Relaxed surfaces of TlHf4Nb4Si8Sb4Te4 (Cmmm)

Miller indices refer to the conventional cell with roughly a = 5.2 Å, b = 39.7 Å, c = 5.2 Å. A slab's termination, or an adsorbate's site, needn't be the most stable one. Unless it was free, the lattice is the bulk crystal's, which may come from another functional.

A (150) slab (20 Hf, 20 Nb, 20 Sb, 40 Si, 20 Te and 5 Tl atoms), relaxed in r2SCAN+rVV10 with the first 38 atoms held:
125
Lattice="5.1534 0 0 0 23.7993 0 0 0 38.3993" pbc="T T F"
Te 0 3.413 16.166
Sb 0 13.392 16.462
Hf 2.577 4.608 16.936
Tl 0 0 17.033
Si 1.289 7.043 16.971
Si 3.864 7.043 16.971
Nb 2.577 9.406 16.96
Nb 2.577 14.393 17.106
Si 1.289 16.757 17.095
Si 3.864 16.757 17.095
Hf 2.577 19.191 17.131
Sb 0 10.407 17.604
Te 0 20.386 17.9
Te 2.577 2.018 18.332
Sb 2.577 11.998 18.629
Hf 0 3.238 19.118
Si 1.289 5.649 19.137
Si 3.864 5.649 19.137
Nb 0 8.011 19.127
Nb 0 12.998 19.273
Si 1.289 15.361 19.262
Si 3.864 15.361 19.262
Hf 0 17.771 19.281
Sb 2.577 9.012 19.771
Te 2.577 18.992 20.067
Te 0 0.623 20.499
Sb 0 10.603 20.795
Hf 2.577 1.819 21.269
Si 1.289 4.253 21.304
Si 3.864 4.253 21.304
Nb 2.577 6.617 21.293
Nb 2.577 11.603 21.439
Si 1.289 13.967 21.428
Si 3.864 13.967 21.428
Tl 0 21.01 21.366
Hf 2.577 16.401 21.464
Sb 0 7.617 21.937
Te 0 17.597 22.233
Te 0 9.303 7.372
Tl 0 6.184 8.013
Hf 2.577 10.259 8.357
Si 1.297 12.689 8.387
Si 3.857 12.689 8.387
Nb 2.577 14.898 8.499
Sb 0 15.916 8.666
Te 2.577 7.638 9.626
Sb 2.577 17.647 9.848
Hf 0 8.871 10.406
Te 2.577 0.456 10.548
Si 1.305 11.287 10.494
Si 3.848 11.287 10.494
Nb 0 13.609 10.552
Si 1.285 20.757 10.59
Si 3.868 20.757 10.59
Nb 0 18.464 10.664
Hf 0 23.075 10.803
Sb 2.577 14.65 11.172
Te 0 6.218 11.767
Sb 0 16.13 12.103
Tl 0 2.813 12.604
Hf 2.577 7.403 12.575
Si 1.286 9.848 12.63
Si 3.867 9.848 12.63
Nb 2.577 12.195 12.678
Hf 2.577 21.929 12.734
Nb 2.577 17.157 12.787
Si 1.278 19.501 12.751
Si 3.875 19.501 12.751
Sb 0 13.2 13.311
Te 0 23.245 13.564
Te 2.577 4.796 13.978
Sb 2.577 14.781 14.314
Hf 0 6.028 14.763
Si 1.29 8.439 14.793
Si 3.864 8.439 14.793
Nb 0 10.794 14.801
Si 1.289 18.141 14.92
Si 3.865 18.141 14.92
Nb 0 15.788 14.953
Hf 0 20.558 14.95
Sb 2.577 11.8 15.464
Te 2.577 21.781 15.68
Te 2.577 23.028 22.716
Sb 2.577 9.213 22.938
Hf 0 0.452 23.447
Nb 0 5.223 23.446
Si 1.289 2.87 23.479
Si 3.864 2.87 23.479
Nb 0 10.219 23.601
Si 1.297 12.573 23.611
Si 3.857 12.573 23.611
Hf 0 14.986 23.632
Sb 2.577 6.231 24.085
Te 2.577 16.214 24.418
Te 0 21.566 24.834
Sb 0 7.814 25.09
Si 1.278 1.51 25.646
Si 3.875 1.51 25.646
Nb 2.577 3.854 25.613
Nb 2.577 8.82 25.728
Hf 2.577 22.879 25.66
Si 1.282 11.168 25.779
Si 3.871 11.168 25.779
Hf 2.577 13.607 25.831
Tl 0 18.154 25.836
Sb 0 4.881 26.294
Te 0 14.796 26.601
Sb 2.577 6.364 27.23
Hf 0 21.732 27.595
Nb 0 2.544 27.731
Si 1.287 0.253 27.804
Si 3.867 0.253 27.804
Nb 0 7.405 27.848
Te 2.577 20.56 27.844
Si 1.298 9.73 27.906
Si 3.855 9.73 27.906
Hf 0 12.181 28.041
Sb 2.577 3.354 28.555
Te 2.577 13.366 28.787
Sb 0 5.079 29.702
Nb 2.577 6.112 29.901
Si 1.306 8.313 30.002
Si 3.848 8.313 30.002
Hf 2.577 10.754 30.058
Te 0 11.63 30.988
